Relaxed point defects in Mg2ZnS3 (Cc)

Each is one defect in a periodic cell, named by the atoms that it adds and removes. Nearby atoms may have rearranged, and its site needn't be the most stable one. Unless it was free, the lattice is the bulk crystal's, which may come from another functional.

Si in place of one S atom (Mg16S23SiZn8, charge +2), relaxed in r2SCAN:
48
Lattice="-5.6666 5.9173 6.4257 -5.6666 -5.9173 6.4257 7.9747 5.9173 6.4317" pbc="T T T"
Mg -1.046 -0.918 3.105
Mg -1.348 3.146 3.499
S -2.309 0.955 4.004
S 0.981 3.202 4.081
Mg -2.237 0.832 6.422
Mg -5.627 2.783 6.387
Mg 1.225 2.835 6.448
Zn 4.619 4.89 6.394
Zn -2.198 4.825 6.86
S 3.542 2.96 7.128
S 0.07 0.831 7.224
S -3.341 2.807 7.207
S 0.112 4.836 7.216
S -3.472 -1.215 7.311
Zn -4.237 -3.514 8.429
Si -2.999 6.24 8.751
Zn 0.025 0.951 9.581
Mg -3.337 2.966 9.618
Mg 3.485 3.022 9.562
Mg 0.1 4.848 9.618
Zn 3.455 6.842 9.645
Zn -6.837 0.918 9.688
Mg -3.372 -0.824 9.775
S -1.298 6.853 10.133
S -4.32 5.157 10.247
S 2.259 1.037 10.305
S -7.847 2.959 10.315
S -4.62 1.094 10.433
S -1.036 2.852 10.446
S 2.3 8.745 10.38
S -1.047 -0.937 10.463
S 2.352 4.963 10.536
S -8.061 -0.76 10.814
Mg 1.982 0.942 12.642
Mg -7.689 3.115 12.657
Mg -1.118 6.844 12.723
Mg -4.428 0.913 12.844
Mg -1.046 2.847 12.88
Zn 2.286 4.935 12.859
Zn -4.353 4.969 12.851
S -5.492 3.02 13.527
S -2.185 4.862 13.626
S 1.207 10.746 13.554
S -2.133 0.844 13.716
S 1.145 6.75 13.722
S 1.345 2.954 13.819
Mg -5.642 2.991 15.96
Mg -2.252 4.903 16.107

Si in place of one S atom (Mg16S23SiZn8, charge +4), loosely relaxed in r2SCAN:
48
Lattice="-5.6666 5.9173 6.4257 -5.6666 -5.9173 6.4257 7.9747 5.9173 6.4317" pbc="T T T"
Mg -1.187 -0.977 3.148
S -2.296 0.987 3.941
S 1.174 2.994 4.045
Zn 4.132 5.025 6.214
Mg -2.088 -2.605 6.252
Mg -2.254 0.937 6.336
Zn -2.106 4.998 6.306
Mg 1.145 3.049 6.49
S -3.475 -0.951 7.206
S -0.007 1.018 7.231
S 3.485 3.111 7.192
S -3.4 3.011 7.257
S -0.068 5.022 7.265
Si -4.174 5.121 7.689
Mg -6.784 -2.933 9.645
Mg -3.337 -0.946 9.624
Zn 0.031 1.059 9.575
Mg 3.466 3.091 9.623
Zn 3.449 6.863 9.638
Zn -6.715 0.959 9.657
Mg -3.257 2.817 9.736
Mg 0.044 4.946 9.693
S -4.348 5.076 9.898
S 2.287 1.04 10.197
Zn -3.26 7.094 10.229
S 2.387 8.818 10.328
S -1.016 -0.859 10.445
S -7.854 2.892 10.355
S -7.879 -0.898 10.485
S -4.549 0.973 10.477
S -1.006 2.912 10.473
S 2.333 5.033 10.508
S -1.071 6.959 10.483
Mg 1.778 1.145 12.46
Mg 2.321 8.577 12.686
Zn 2.293 4.971 12.832
Mg -4.477 1.035 12.891
Mg -1.103 3.014 12.892
Mg -1.069 6.983 12.921
Zn -4.516 5.015 13.431
S -2.29 4.995 13.595
S 1.65 10.833 13.572
S -2.166 0.978 13.716
S -5.613 3.054 13.655
S 1.218 3.074 13.658
S 1.186 6.798 13.763
Mg -2.172 4.935 16.046
Mg -5.6 3.016 16.101

Si in place of one S atom (Mg16S23SiZn8, charge +1, atomic moments summing to 0.5 μB), relaxed in r2SCAN:
48
Lattice="-5.6666 5.9173 6.4257 -5.6666 -5.9173 6.4257 7.9747 5.9173 6.4317" pbc="T T T"
Mg -0.948 -0.935 3.216
S -2.296 0.971 3.885
S 1.202 2.796 3.955
Zn 4.025 5.049 6.191
Mg -2.49 -3.108 6.335
Mg -2.217 0.795 6.318
Mg 1.165 2.826 6.396
Mg -5.464 2.994 6.416
Zn -2.151 4.728 6.545
S 3.498 3.067 7.135
S -3.514 -1.066 7.154
S -3.215 2.775 7.217
S 0.058 4.836 7.212
S 0.022 0.86 7.253
S -5.771 5.366 7.285
Si -3.721 6.379 7.381
Mg -3.411 -1.055 9.573
Zn 0.007 1.029 9.577
Mg -3.356 2.885 9.636
Mg 3.486 3.113 9.557
Mg 0.041 4.895 9.639
Mg -6.795 -2.897 9.665
Zn -6.781 0.974 9.671
Zn 3.424 6.913 9.679
Mg 0.008 8.865 9.667
Zn -3.338 6.709 9.837
S 2.25 1.12 10.239
S -7.855 2.962 10.324
S -1.08 -0.893 10.434
S -4.564 0.917 10.428
S -1.07 2.887 10.441
S 2.328 8.851 10.43
S 2.323 5.039 10.512
S -1.122 6.865 10.463
S -7.894 -0.894 10.588
S -4.43 4.838 10.662
Mg 2.232 1.606 12.558
Mg -4.618 0.997 12.853
Mg -1.201 3.015 12.853
Zn 2.264 5.144 12.873
Mg -1.083 6.886 12.887
Zn -4.574 4.833 12.993
S -2.286 0.992 13.715
S -5.823 2.941 13.664
S 1.051 3.307 13.681
S -2.348 4.958 13.706
S 1.205 7.027 13.739
Mg -2.206 4.975 16.136

Si in place of one S atom (Mg16S23SiZn8, charge +3, atomic moments summing to 0.4 μB), relaxed in r2SCAN:
48
Lattice="-5.6666 5.9173 6.4257 -5.6666 -5.9173 6.4257 7.9747 5.9173 6.4317" pbc="T T T"
Mg -1.119 -1.005 3.091
Mg -1.166 2.998 3.259
S -2.272 0.925 3.893
S 1.137 3.02 4.087
Zn 4.136 5.004 6.206
Mg -2.113 -2.804 6.268
Mg -2.217 0.755 6.306
Mg -5.5 2.749 6.298
Zn -2.248 4.727 6.438
Mg 1.117 3.007 6.529
S -3.247 2.739 7.136
S -6.23 5.007 7.107
S -3.488 -1.124 7.189
S 3.479 3.086 7.188
S 0.022 0.947 7.266
S -0.102 4.983 7.256
Si -4.181 5.706 7.732
Mg -3.243 2.823 9.542
Mg -3.358 -0.952 9.603
Zn 0.052 1.047 9.626
Mg 3.479 3.102 9.619
Zn 3.46 6.855 9.641
Zn -6.723 0.93 9.657
Mg 0.031 4.934 9.674
S -4.304 5.092 9.881
Zn -3.286 7.141 10.189
S 2.299 1.076 10.285
S -7.836 2.891 10.335
S 2.405 8.813 10.338
S -1.031 -0.883 10.434
S -4.533 1.001 10.434
S -1.032 2.904 10.455
S 2.319 5.032 10.517
S -1.088 6.96 10.468
S -7.888 -0.888 10.568
Mg 1.974 1.322 12.602
Mg -4.512 0.977 12.851
Mg -1.171 2.98 12.866
Zn 2.272 5.019 12.854
Mg -1.048 6.97 12.909
Zn -4.487 4.971 13.415
S -5.601 3.013 13.648
S -2.27 4.991 13.638
S -2.21 0.944 13.705
S 1.099 3.187 13.698
S 1.217 6.885 13.749
Mg -5.577 3 16.104
Mg -2.162 4.958 16.099

Si in place of one S atom (Mg16S23SiZn8, charge -2), relaxed in r2SCAN:
48
Lattice="-5.6666 5.9173 6.4257 -5.6666 -5.9173 6.4257 7.9747 5.9173 6.4317" pbc="T T T"
Mg -1.018 -0.942 3.119
S -2.282 0.997 3.919
S 1.181 2.91 4.075
Zn -5.651 -0.942 6.44
Mg -2.27 0.972 6.367
Mg -5.612 2.98 6.422
Zn 4.493 4.917 6.433
Mg 1.162 2.896 6.472
Zn -2.271 5.077 6.459
S 6.696 4.908 7.124
S -3.443 -0.963 7.181
S -3.323 2.957 7.177
S 0.036 4.865 7.241
S 0.004 0.896 7.268
S 3.455 2.993 7.262
Zn -3.352 6.898 9.535
Mg -6.719 -2.937 9.571
Mg -3.42 -1.021 9.613
Zn -0.018 0.953 9.612
Mg -3.396 3.029 9.595
Zn 3.456 6.883 9.633
Zn -6.774 0.973 9.663
Mg 3.482 2.984 9.707
Mg 0.012 4.946 9.652
Mg 0.009 8.874 9.667
S 2.193 1.005 10.336
S -7.818 2.96 10.344
S -7.836 -0.958 10.426
S -4.542 1.006 10.42
S -1.096 2.888 10.414
S 2.352 8.814 10.413
S -1.124 -0.935 10.488
S 2.338 5.005 10.5
S -1.105 6.906 10.533
S -4.475 4.979 10.588
Mg 2.237 1.021 12.798
Mg -7.914 2.91 12.828
Mg -1.17 2.956 12.849
Mg -4.58 0.967 12.859
Zn -4.497 4.924 12.903
Mg -1.055 6.907 12.925
S 1.119 3.092 13.575
Si -9.114 0.935 13.683
S -2.254 0.925 13.695
S -5.577 3.034 13.673
S -2.283 4.946 13.687
S 1.245 6.882 13.725
Mg -2.182 4.95 16.132

Si in place of one S atom (Mg16S23SiZn8), relaxed in r2SCAN:
48
Lattice="-5.6666 5.9173 6.4257 -5.6666 -5.9173 6.4257 7.9747 5.9173 6.4317" pbc="T T T"
Mg -0.924 -0.958 3.215
S -2.288 0.95 3.882
S 1.192 2.866 4.053
Zn 4.03 5.046 6.206
Mg -2.216 0.789 6.323
Mg -5.442 3.005 6.419
Zn -2.224 4.845 6.446
Mg 1.14 2.856 6.457
S -3.502 -1.086 7.159
S -3.186 2.784 7.183
S 3.498 3.075 7.172
S 0.025 4.864 7.213
S 0.022 0.849 7.276
S -5.803 5.314 7.299
Si -3.685 6.376 7.429
Mg -6.744 -2.944 9.624
Mg -3.428 -1.04 9.586
Zn 0.001 1.031 9.593
Mg -3.364 2.958 9.602
Mg 3.492 3.109 9.592
Mg 0.001 4.941 9.633
Zn -6.774 0.967 9.652
Zn -3.406 6.786 9.715
Zn 3.434 6.915 9.678
Mg -0.002 8.842 9.693
S 2.251 1.103 10.237
S -7.851 2.947 10.345
S -1.082 -0.896 10.447
S -4.549 0.964 10.414
S -1.075 2.901 10.432
S 2.332 8.85 10.426
S -7.846 -0.948 10.468
S 2.309 5.046 10.498
S -1.158 6.882 10.503
S -4.432 4.867 10.706
Mg 2.321 1.547 12.571
Mg -4.629 0.995 12.844
Mg -8.194 2.721 12.794
Mg -1.188 3.014 12.843
Zn 2.277 5.12 12.867
Mg -1.09 6.889 12.902
Zn -4.589 4.807 13.004
S 1.077 3.256 13.635
S -2.289 0.998 13.711
S -5.838 2.922 13.693
S -2.345 4.945 13.709
S 1.219 7.018 13.718
Mg -2.181 4.967 16.133

Si in place of one S atom (Mg32S47SiZn16, charge -1, atomic moments summing to 0.4 μB), relaxed in r2SCAN:
96
Lattice="4.5126 0 -12.8544 -13.6413 0 -0.0059 -6.8207 11.8346 -0.003" pbc="T T T"
Mg -9.079 8.814 -12.855
Mg -2.364 0.98 -12.829
Zn -2.34 4.948 -12.834
Zn -12.517 10.864 -12.828
Zn -5.683 10.888 -12.843
S -3.48 3.038 -12.096
S -10.297 3.088 -12.082
S -0.119 4.891 -12.087
S -6.925 5 -12.088
S -13.618 8.846 -12.093
S -6.772 8.955 -12.083
S -10.231 10.77 -12.079
S -3.461 10.896 -12.115
S -0.033 0.915 -11.998
S -10.242 6.838 -12.002
S -3.409 6.865 -12
Si -6.806 0.837 -11.928
Mg -3.466 2.968 -9.65
Mg -0.028 4.922 -9.653
Mg -13.662 8.932 -9.666
Mg -6.819 8.919 -9.652
Mg -10.271 10.859 -9.651
Mg -3.382 10.868 -9.67
Zn -6.824 0.947 -9.623
Zn -0.015 0.959 -9.638
Mg -10.211 2.987 -9.648
Mg -6.86 4.905 -9.644
Zn -10.249 6.884 -9.642
Zn -3.428 6.877 -9.638
S 2.211 0.999 -8.889
S -1.133 2.887 -8.889
S -8.019 6.93 -8.889
S -1.204 6.91 -8.879
S -11.352 8.805 -8.864
S -4.508 8.822 -8.879
S -4.574 0.996 -8.774
S -7.949 2.917 -8.783
S -11.366 4.993 -8.803
S -4.554 4.996 -8.78
S -7.95 10.909 -8.785
S -14.784 10.878 -8.698
Mg -11.36 0.984 -6.457
Mg -1.142 2.913 -6.456
Mg -14.781 6.887 -6.453
Mg -7.962 6.925 -6.454
Mg -4.563 0.987 -6.378
Mg -7.972 2.94 -6.386
Zn -11.361 4.963 -6.449
Zn -4.555 4.953 -6.422
Mg -11.376 8.856 -6.434
Mg -4.538 8.85 -6.443
Zn -14.792 10.841 -6.382
Zn -7.945 10.88 -6.431
S -12.467 3.031 -5.701
S -2.325 4.902 -5.668
S -9.152 4.957 -5.663
S -9.061 8.956 -5.662
S -5.726 10.84 -5.665
S -9.077 0.915 -5.558
S -2.253 0.92 -5.575
S -5.658 3.04 -5.617
S -12.483 6.838 -5.581
S -5.667 6.848 -5.581
S -15.884 8.895 -5.646
S -12.566 10.827 -5.612
Mg -12.485 2.987 -3.264
Zn -9.096 0.933 -3.197
Zn -2.277 0.959 -3.227
Mg -5.694 2.996 -3.187
Mg -2.268 4.905 -3.23
Mg -9.084 4.958 -3.237
Zn -12.485 6.865 -3.22
Zn -5.677 6.882 -3.213
Mg -15.895 8.862 -3.222
Mg -9.073 8.928 -3.226
Mg -12.517 10.843 -3.179
Mg -5.639 10.852 -3.211
S -0.063 1.007 -2.527
S -10.175 2.914 -2.523
S -10.266 6.935 -2.454
S -6.874 1.003 -2.419
S -3.378 2.882 -2.44
S -13.608 4.98 -2.375
S -3.459 6.876 -2.449
S -13.585 8.778 -2.44
S -6.767 8.815 -2.447
S -16.983 10.852 -2.403
S -10.205 10.916 -2.356
S -6.803 5.009 -2.348
Mg -13.65 1.128 -0.099
Mg -10.336 2.992 -0.092
Mg -3.45 2.917 -0.004
Zn -13.646 4.961 -0.005
Mg -17.054 6.85 -0.013
Mg -10.206 6.933 -0.012
Mg -6.783 8.88 -0.002
